Relaxed structures: P42/mnm MoO2(101) on Fm-3m CoSi2(111)

4 cells of MoO2(101) on 9 of CoSi2(111), with [1-2-1] along [10-1]; the film is strained by +0.4% and −0.7% in the plane and +0.5% along its normal. The learned potential PET-MAD placed the film on the substrate, for up to three pairs of terminations. DFT then relaxed up to 6 Å on each side of the interface, with the rest of the substrate held and the rest of the film rigid, and the same atoms of each slab alone.

The interface (36 Co, 40 Mo, 80 O and 72 Si atoms), relaxed in r2SCAN+rVV10:
228
Lattice="11.2598 0 0 -5.6299 9.7513 0 0 0 35.84" pbc="T T F"
Si -0.005 2.168 6.52
Si 3.748 2.168 6.52
Si 7.501 2.168 6.52
Si -1.882 5.418 6.52
Si 1.871 5.418 6.52
Si 5.625 5.418 6.52
Si -3.759 8.669 6.52
Si -0.005 8.669 6.52
Si 3.748 8.669 6.52
Co 1.872 3.248 7.137
Co 5.626 3.248 7.137
Co 9.379 3.248 7.137
Co -0.004 6.499 7.137
Co 3.749 6.499 7.137
Co 7.502 6.499 7.137
Co -1.881 9.749 7.137
Co 1.872 9.749 7.137
Co 5.626 9.749 7.137
Si 1.873 1.083 7.914
Si 5.626 1.083 7.914
Si 9.379 1.083 7.914
Si -0.004 4.333 7.914
Si 3.749 4.333 7.914
Si 7.503 4.333 7.914
Si -1.88 7.584 7.914
Si 1.873 7.584 7.914
Si 5.626 7.584 7.914
Si 3.75 0.002 9.437
Si 7.504 0.002 9.437
Si 11.257 0.002 9.437
Si 1.874 3.252 9.437
Si 5.627 3.252 9.437
Si 9.38 3.252 9.437
Si -0.003 6.502 9.437
Si 3.75 6.502 9.437
Si 7.504 6.502 9.437
Co 1.87 1.084 10.21
Co 5.623 1.084 10.21
Co 9.377 1.084 10.21
Co -0.007 4.334 10.21
Co 3.747 4.334 10.21
Co 7.5 4.334 10.21
Co -1.883 7.585 10.21
Co 1.87 7.585 10.21
Co 5.623 7.585 10.21
Si -0.003 2.168 10.977
Si 3.75 2.168 10.977
Si 7.503 2.168 10.977
Si -1.88 5.418 10.977
Si 1.873 5.418 10.977
Si 5.626 5.418 10.977
Si -3.757 8.669 10.977
Si -0.004 8.669 10.977
Si 3.75 8.669 10.977
Si 1.86 1.071 12.515
Si 5.617 1.09 12.5
Si 9.391 1.083 12.503
Si -0.032 4.331 12.518
Si 7.479 4.348 12.511
Si 3.741 4.35 12.51
Si -1.877 7.595 12.511
Si 1.874 7.577 12.509
Si 5.625 7.604 12.511
Co 7.518 2.161 13.249
Co -0.001 2.157 13.272
Co 3.72 2.172 13.264
Co -1.928 5.417 13.298
Co 1.863 5.395 13.287
Co 5.615 5.457 13.311
Co -3.749 8.657 13.303
Co 0.017 8.692 13.289
Co 3.745 8.68 13.265
Si 5.622 3.248 13.898
Si -0.016 6.502 13.94
Si 3.748 0.009 14.027
Si -1.865 3.242 14.048
Si 7.516 0.009 14.065
Si 1.851 3.233 14.093
Si 3.719 6.516 14.052
Si 7.488 6.519 14.118
Si -5.623 9.741 14.054
Si 0.006 2.109 15.546
Si 7.544 2.146 15.497
Si 3.702 2.166 15.532
Si 0.022 8.714 15.546
Si 3.742 8.699 15.493
Si -1.969 5.374 15.573
Si 1.814 5.397 15.562
Si 5.581 5.508 15.589
Si -3.713 8.674 15.58
Co 5.639 3.266 16.089
Co -0.108 6.479 16.165
Co 3.813 0.041 16.336
Co 9.408 3.203 16.348
Co 3.633 6.577 16.4
Co -5.592 9.7 16.379
Co 7.579 0.061 16.476
Co 1.836 3.199 16.499
Co 7.453 6.516 16.559
Si 3.767 4.344 16.774
Si 5.649 1.189 16.896
Si 7.493 4.265 16.874
Si 1.671 7.522 16.932
Si -0.004 4.396 16.967
Si -1.828 7.633 16.988
Si 1.865 1.02 17.123
Si 5.394 7.631 17.13
Si 9.559 0.867 17.28
O 9.397 2.257 18.214
O 6.672 7.245 18.319
O 2.801 9.703 18.331
O 2.257 0.252 18.646
O -0.2 4.831 18.64
O 1.137 7.505 18.574
Mo 7.206 1.599 18.848
O 4.039 2.288 18.848
O 5.314 4.95 18.804
Mo 4.284 0.464 19.005
Mo 7.048 5.385 19.02
Mo -0.732 6.716 18.969
Mo 0.114 2.903 19.121
Mo 3.084 7.696 19.112
Mo -5.103 9.161 19.057
Mo 3.529 4.07 19.162
O 6.993 3.251 19.767
O -2.43 5.61 19.824
O 6.067 0.549 19.935
O -0.087 1.034 19.892
O 1.799 3.172 19.932
O 2.845 5.818 19.864
O -1.403 8.309 19.89
O 4.757 8.022 19.994
O -0.862 3.349 20.833
O 2.069 8.219 20.925
O -4.076 8.484 20.88
O 3.405 0.897 20.962
O 8.601 1.1 20.989
O 4.397 3.618 20.994
O 6.276 5.785 21.036
O 0.164 6.068 20.966
Mo 6.98 0.121 21.713
Mo 10.324 1.425 21.68
Mo 2.723 2.592 21.7
Mo 6.216 3.832 21.69
Mo -1.5 5.071 21.657
Mo 1.946 6.297 21.666
Mo 5.597 7.455 21.722
Mo -2.283 8.745 21.673
O 8.057 4.195 22.233
O -2.112 6.832 22.242
O 0.984 1.808 22.262
O 6.351 1.928 22.258
O 2.127 4.396 22.262
O 3.841 6.662 22.255
O -0.406 9.084 22.265
O 4.954 9.286 22.27
O 9.733 2.308 23.336
O 3.841 2.464 23.333
O 5.54 4.742 23.328
O -0.381 4.901 23.301
O 1.31 7.18 23.327
O -2.936 9.619 23.327
O 8.071 0.015 23.353
O 6.661 7.351 23.369
Mo 9.873 0.409 23.899
Mo 2.132 1.63 23.897
Mo 5.651 2.847 23.899
Mo -2.09 4.068 23.897
Mo 1.429 5.285 23.899
Mo 4.947 6.505 23.897
Mo -2.794 7.723 23.899
Mo 0.724 8.943 23.897
O 0.455 0.671 24.638
O 5.663 0.917 24.643
O 7.493 3.109 24.638
O 1.441 3.355 24.643
O 3.27 5.547 24.638
O -2.782 5.793 24.643
O -0.952 7.985 24.638
O 4.256 8.23 24.643
O 9.003 0.871 25.67
O 2.965 1.103 25.668
O 4.781 3.308 25.67
O -1.258 3.541 25.668
O 0.558 5.746 25.67
O 5.78 5.979 25.668
O -3.664 8.184 25.67
O 1.557 8.417 25.668
Mo 1.335 0.12 26.437
Mo 4.744 1.404 26.437
Mo 8.372 2.558 26.437
Mo 0.522 3.842 26.437
Mo 4.149 4.996 26.437
Mo 7.559 6.28 26.437
Mo -0.073 7.434 26.437
Mo 3.337 8.717 26.437
O 6.602 1.772 26.999
O 0.725 1.916 26.996
O 2.379 4.21 26.999
O 7.762 4.354 26.996
O -1.843 6.648 26.999
O 3.54 6.791 26.996
O 5.194 9.086 26.999
O -0.683 9.229 26.996
O 4.034 2.243 28.14
O 9.449 2.363 28.14
O -0.189 4.68 28.14
O 5.227 4.801 28.14
O 6.849 7.118 28.14
O 1.004 7.239 28.14
O 2.626 9.556 28.14
O -3.218 9.676 28.14
Mo 4.357 0.293 28.609
Mo 7.601 1.669 28.615
Mo 0.135 2.731 28.609
Mo 3.378 4.107 28.615
Mo 7.172 5.169 28.609
Mo -0.844 6.545 28.615
Mo 2.95 7.607 28.609
Mo -5.066 8.983 28.615
O 5.988 0.785 29.35
O 0.177 0.893 29.352
O 1.765 3.223 29.35
O 7.214 3.331 29.352
O -2.457 5.66 29.35
O 2.992 5.769 29.352
O 4.58 8.098 29.35
O -1.231 8.207 29.352

The strained slab of P42/mnm MoO2(101) alone (40 Mo and 80 O atoms), relaxed in r2SCAN+rVV10:
120
Lattice="11.2598 0 0 -5.6299 9.7513 0 0 0 24" pbc="T T F"
O 2.518 0.14 6.709
O 8.294 0.054 6.708
O 4.072 2.492 6.71
O 9.558 2.577 6.708
O -0.15 4.93 6.71
O 5.334 5.015 6.71
O 6.89 7.368 6.709
O 1.11 7.452 6.709
Mo 4.25 0.729 7.258
Mo 7.941 1.849 7.257
Mo 0.029 3.166 7.258
Mo 3.718 4.287 7.258
Mo 7.066 5.604 7.258
Mo -0.505 6.724 7.258
Mo 2.842 8.042 7.257
Mo -4.727 9.161 7.258
O 6.07 0.86 7.881
O 0.109 1.052 7.884
O 1.849 3.299 7.882
O 7.146 3.49 7.881
O -2.375 5.736 7.885
O 2.922 5.929 7.882
O 4.661 8.175 7.881
O -1.3 8.366 7.884
O 3.43 1.11 8.964
O 8.682 1.329 8.964
O -0.792 3.548 8.964
O 4.459 3.767 8.964
O 6.246 5.987 8.965
O 0.237 6.205 8.965
O 2.023 8.424 8.964
O -3.985 8.643 8.965
Mo 6.98 0.392 9.732
Mo -0.754 1.605 9.733
Mo 2.758 2.829 9.732
Mo 6.284 4.044 9.733
Mo -1.464 5.267 9.732
Mo 2.061 6.481 9.733
Mo 5.573 7.705 9.732
Mo -2.161 8.919 9.733
O 1.054 1.986 10.291
O 6.405 2.147 10.292
O 8.091 4.424 10.292
O 2.183 4.584 10.292
O 3.869 6.862 10.291
O -2.039 7.022 10.293
O -0.354 9.3 10.291
O 4.998 9.46 10.292
O 2.764 0.079 11.348
O 8.122 0.236 11.347
O 9.802 2.516 11.348
O 3.899 2.674 11.348
O 5.579 4.954 11.347
O -0.323 5.112 11.348
O 1.357 7.392 11.347
O 6.714 7.55 11.348
Mo 9.932 0.62 11.932
Mo 2.191 1.84 11.929
Mo 5.71 3.058 11.932
Mo -2.031 4.278 11.929
Mo 1.488 5.495 11.932
Mo 5.006 6.716 11.929
Mo -2.735 7.933 11.932
Mo 0.784 9.153 11.929
O 0.514 0.881 12.671
O 5.722 1.127 12.676
O 7.552 3.319 12.671
O 1.5 3.565 12.676
O 3.329 5.757 12.671
O -2.723 6.003 12.676
O -0.893 8.195 12.671
O 4.315 8.441 12.676
O 9.062 1.081 13.703
O 3.024 1.313 13.701
O 4.84 3.519 13.703
O -1.199 3.751 13.701
O 0.617 5.956 13.703
O 5.839 6.189 13.701
O -3.605 8.394 13.703
O 1.616 8.627 13.701
Mo 1.393 0.331 14.469
Mo 4.803 1.614 14.469
Mo 8.431 2.768 14.469
Mo 0.581 4.052 14.469
Mo 4.208 5.206 14.469
Mo -3.642 6.49 14.469
Mo -0.014 7.644 14.469
Mo 3.396 8.928 14.469
O 6.661 1.982 15.032
O 0.784 2.126 15.029
O 2.438 4.42 15.032
O 7.821 4.564 15.029
O -1.784 6.858 15.032
O 3.599 7.002 15.029
O 5.253 9.296 15.032
O -0.624 9.439 15.029
O 8.315 0.015 16.173
O 2.471 0.135 16.173
O 4.093 2.453 16.173
O 9.508 2.573 16.173
O -0.13 4.891 16.173
O 5.286 5.011 16.173
O 6.908 7.328 16.173
O 1.063 7.449 16.173
Mo 4.416 0.503 16.642
Mo 7.66 1.88 16.647
Mo 0.194 2.941 16.642
Mo 3.437 4.317 16.647
Mo 7.231 5.379 16.642
Mo -0.785 6.755 16.647
Mo 3.009 7.817 16.642
Mo -5.008 9.193 16.647
O 6.047 0.995 17.383
O 0.236 1.104 17.385
O 1.824 3.433 17.383
O 7.273 3.541 17.385
O -2.398 5.871 17.383
O 3.051 5.979 17.385
O 4.64 8.309 17.383
O -1.172 8.417 17.385
